Relaxed surfaces of Y2TiO5 (Pnma)

Miller indices refer to the conventional cell with roughly a = 10.4 Å, b = 3.7 Å, c = 11.2 Å. A slab's termination, or an adsorbate's site, needn't be the most stable one. Unless it was free, the lattice is the bulk crystal's, which may come from another functional.

A (210) slab (80 O, 16 Ti and 32 Y atoms), relaxed in r2SCAN:
128
Lattice="11.2424 0 0 0 12.7002 0 0 0 25.9907" pbc="T T F"
O 2.922 1.632 7.555
O 2.699 7.982 7.555
O 6.937 1.574 7.677
O 9.927 7.924 7.677
O 10.884 1.398 7.754
O 7.403 4.733 7.834
O 5.979 7.748 7.754
O 9.46 11.083 7.834
O 1.172 4.823 8.03
O 4.45 11.173 8.03
Ti 1.358 1.033 8.293
Ti 4.263 7.383 8.293
Y 8.727 0.42 8.49
Y 5.01 0.6 8.467
Y 3.048 3.75 8.548
Y 8.136 6.77 8.49
Y 0.611 6.95 8.467
Y 2.573 10.1 8.548
Ti 6.989 3.223 8.638
Ti 9.874 9.573 8.638
Y 10.679 3.599 8.72
Y 6.185 9.949 8.72
O 5.105 2.884 9.023
O 0.516 9.235 9.023
O 8.72 2.591 9.227
O 3.869 5.859 9.169
O 8.143 8.941 9.227
O 1.752 12.209 9.169
O 10.034 5.741 9.356
O 6.829 12.091 9.356
O 1.344 2.437 9.495
O 4.277 8.787 9.495
O 6.934 3.776 10.624
O 9.929 10.126 10.624
O 9.477 0.447 10.706
O 4.447 0.617 10.693
O 7.387 6.797 10.706
O 1.174 6.967 10.693
O 3.036 3.772 10.759
O 2.586 10.122 10.759
O 10.778 3.484 10.938
O 6.085 9.834 10.938
Ti 1.352 3.11 11.347
Ti 4.269 9.46 11.347
Y 5.017 2.762 11.395
Y 3.12 5.945 11.438
Y 0.604 9.113 11.395
Y 2.501 12.296 11.438
Y 8.699 2.559 11.492
Y 8.164 8.909 11.492
Y 10.594 5.755 11.593
Y 6.27 12.105 11.593
Ti 6.975 5.372 11.692
Ti 9.889 11.722 11.692
O 5.143 5.016 12.045
O 0.478 11.366 12.045
O 6.799 1.541 12.301
O 1.728 1.68 12.304
O 8.659 4.712 12.266
O 10.064 7.891 12.301
O 3.893 8.03 12.304
O 8.205 11.062 12.266
O 1.311 4.699 12.385
O 4.31 11.049 12.385
O 6.932 5.933 13.606
O 9.931 12.283 13.606
O 9.514 2.602 13.687
O 4.443 2.741 13.69
O 3.038 5.92 13.724
O 7.349 8.952 13.687
O 1.178 9.091 13.69
O 2.583 12.27 13.724
O 10.764 5.616 13.946
O 6.099 11.966 13.946
Ti 1.353 5.26 14.299
Ti 4.268 11.61 14.299
Y 4.972 4.877 14.397
Y 0.649 11.227 14.397
Y 2.543 1.723 14.498
Y 3.078 8.073 14.498
Ti 9.891 1.172 14.644
Y 6.225 1.519 14.596
Y 8.742 4.687 14.553
Ti 6.973 7.522 14.644
Y 10.638 7.869 14.596
Y 8.122 11.037 14.553
O 0.464 0.798 15.052
O 5.157 7.148 15.052
O 8.207 0.51 15.231
O 8.657 6.86 15.231
O 6.795 3.665 15.297
O 1.765 3.835 15.285
O 10.069 10.015 15.297
O 3.856 10.185 15.285
O 4.308 0.506 15.367
O 1.313 6.856 15.367
O 9.898 1.845 16.496
O 6.966 8.195 16.496
O 4.413 4.891 16.635
O 1.208 11.241 16.635
O 2.522 1.691 16.764
O 9.49 4.773 16.822
O 3.099 8.041 16.764
O 7.373 11.123 16.822
O 6.137 1.397 16.968
O 10.726 7.748 16.968
Y 0.563 0.683 17.271
Y 5.058 7.033 17.271
Y 8.195 0.532 17.443
Ti 4.253 1.059 17.353
Y 8.669 6.882 17.443
Ti 1.368 7.409 17.353
Y 6.232 3.682 17.524
Y 2.515 3.862 17.501
Y 10.632 10.032 17.524
Y 3.106 10.212 17.501
Ti 9.884 3.248 17.697
Ti 6.98 9.599 17.697
O 6.793 5.809 17.96
O 10.071 12.16 17.96
O 0.358 2.884 18.237
O 1.782 5.899 18.157
O 5.263 9.234 18.237
O 3.839 12.249 18.157
O 4.305 2.708 18.313
O 1.316 9.058 18.313
O 8.32 2.65 18.436
O 8.543 9 18.436

A (110) slab (60 O, 12 Ti and 24 Y atoms), relaxed in r2SCAN:
96
Lattice="10.9776 0 0 0 11.2424 0 0 0 25.7581" pbc="T T F"
O 0.859 4.443 7.885
O 0.712 9.656 7.889
O 2.943 0.452 8.156
Y 2.043 2.563 8.247
Y 2.216 6.182 8.341
O 3.202 8.27 8.293
O 8.738 2.9 8.373
Ti 2.366 9.938 8.366
O 8.822 6.913 8.494
O 8.963 10.891 8.536
O 3.5 4.272 8.597
Ti 9.514 1.352 8.947
Y 9.969 4.983 8.967
Y 10.074 8.717 9.014
O 0.247 1.782 9.369
O 0.41 6.806 9.484
O 5.847 7.254 9.521
O 5.85 1.198 9.763
Y 6.993 3.055 9.92
Ti 7.52 6.943 9.885
Y 7.193 10.698 10.061
O 7.974 5.074 10.155
O 2.594 9.979 10.223
O 2.703 2.536 10.292
O 8.23 8.709 10.286
O 3.005 6.11 10.357
O 8.544 1.356 10.502
Ti 3.545 4.263 10.47
Y 3.91 0.619 10.645
Y 4.086 8.157 10.555
O 5.156 3.876 11.108
O 10.598 4.439 11.114
O 10.707 9.467 11.152
O 5.252 10.034 11.163
Y 0.799 2.5 11.591
Y 1.045 6.253 11.652
Ti 1.349 9.891 11.774
O 1.823 0.475 11.92
O 7.568 6.905 11.915
O 2.196 8.221 11.988
O 7.58 3.032 12.064
O 2.286 4.293 12.051
O 7.897 10.774 12.16
Y 8.748 4.987 12.39
Ti 8.364 1.354 12.481
Y 8.945 8.698 12.472
O 4.619 7.376 12.734
O 4.454 1.159 12.838
O 10.155 6.78 12.92
O 9.99 1.755 13.024
Y 5.664 3.077 13.286
Ti 6.245 6.975 13.277
Y 5.86 10.608 13.368
O 6.711 5.153 13.598
O 7.029 8.653 13.694
O 1.345 9.915 13.708
O 7.041 1.284 13.843
O 1.435 2.6 13.77
O 1.808 6.096 13.838
Ti 2.282 4.27 13.984
Y 2.586 0.632 14.106
Y 2.832 8.121 14.167
O 3.902 3.846 14.606
O 9.357 4.413 14.595
O 9.452 9.497 14.65
O 4.01 10.06 14.644
Y 10.699 6.24 15.113
Y 10.523 2.536 15.203
O 6.065 6.977 15.256
Ti 0.087 9.884 15.288
O 0.626 0.489 15.401
O 6.379 3.088 15.473
O 1.037 4.358 15.535
O 0.928 8.157 15.466
O 6.635 10.695 15.603
Y 7.416 5.077 15.697
Y 7.616 8.676 15.839
Ti 7.089 1.322 15.873
O 8.758 6.819 15.995
O 8.762 1.633 16.237
O 3.221 1.185 16.274
O 3.384 7.403 16.389
Y 4.535 3.095 16.744
Ti 5.095 6.973 16.811
Y 4.64 10.604 16.791
O 5.646 5.269 17.222
O 0.131 9.893 17.161
O 5.786 1.292 17.264
Y 1.416 0.561 17.418
Ti 1.265 4.317 17.392
O 5.87 8.521 17.385
O 0.429 2.649 17.465
Y 1.588 8.184 17.511
O 0.688 6.073 17.602
O 2.919 4.035 17.869
O 2.772 10.064 17.873

A (010) slab (60 O, 12 Ti and 24 Y atoms), relaxed in r2SCAN:
96
Lattice="10.3399 0 0 0 11.2424 0 0 0 26.3615" pbc="T T F"
O 7.72 2.973 7.538
O 8.096 10.819 7.542
O 7.594 6.92 7.689
Ti 8.627 1.362 7.811
O 10.325 1.77 7.783
Y 8.859 5.047 7.879
O 10.279 6.802 7.892
Y 9.008 8.644 7.851
O 2.555 8.349 9.299
O 2.282 0.389 9.352
O 2.642 4.292 9.409
Y 1.219 2.494 9.488
O 10.21 4.428 9.535
O 7.457 5.077 9.522
Y 1.384 6.272 9.486
Ti 6.896 6.932 9.471
O 7.703 8.703 9.549
O 10.296 9.509 9.524
O 8.058 1.316 9.575
Y 6.458 3.024 9.554
Y 6.682 10.705 9.643
O 5.208 7.166 9.667
Ti 1.721 9.919 9.661
O 5.327 1.186 9.77
Ti 3.372 4.28 11.136
O 5.115 3.874 11.229
Y 3.945 8.127 11.22
Y 3.788 0.633 11.271
O 2.552 2.555 11.307
O 2.83 6.119 11.282
O 0.096 6.804 11.323
O 7.664 6.915 11.326
O 5.243 10.036 11.325
O 10.332 1.748 11.377
O 7.736 3.021 11.369
Y 8.944 4.993 11.392
Y 9.14 8.709 11.391
O 2.372 9.938 11.379
O 8.04 10.775 11.386
Ti 8.611 1.349 11.486
O 2.781 4.312 13.105
Y 1.426 6.253 13.135
Ti 6.938 6.959 13.104
O 5.212 7.365 13.128
O 2.301 0.483 13.18
O 5.119 1.168 13.183
Y 1.218 2.52 13.18
Y 6.388 3.102 13.182
O 10.289 4.453 13.179
O 7.471 5.138 13.181
O 2.626 8.213 13.162
O 7.796 8.651 13.2
O 0.042 9.499 13.234
Y 6.596 10.61 13.227
O 7.951 1.309 13.257
Ti 1.769 9.904 13.257
Ti 3.441 4.273 14.876
Y 3.774 0.628 14.969
O 2.566 2.6 14.992
O 5.162 3.873 14.985
O 2.87 6.089 14.975
O 0.073 6.828 15.036
O 7.542 6.926 14.982
Y 3.97 8.155 14.97
O 2.494 9.949 15.036
O 5.266 10.06 15.039
O 10.285 1.747 15.133
O 7.722 3.066 15.055
Y 8.958 4.988 15.09
Y 9.115 8.737 15.141
O 8 10.744 15.079
Ti 8.542 1.341 15.226
O 0.157 4.435 16.591
Y 1.512 6.158 16.718
Ti 6.891 6.945 16.7
O 0.038 9.697 16.694
O 2.287 0.544 16.84
O 5.04 1.193 16.827
Y 1.288 2.597 16.808
O 2.888 4.305 16.787
O 5.127 7.355 16.838
O 2.533 8.161 16.813
Y 6.388 3.127 16.874
Ti 1.726 9.931 16.891
Y 6.554 10.592 16.875
O 7.812 1.33 16.953
O 7.452 5.232 17.01
O 7.725 8.514 17.063
Y 3.689 0.574 18.482
Y 3.838 8.22 18.511
O 5.109 10.061 18.469
O 5.155 3.851 18.579
Ti 3.457 4.259 18.551
O 2.424 9.944 18.672
O 2.55 2.648 18.824
O 2.927 6.045 18.819
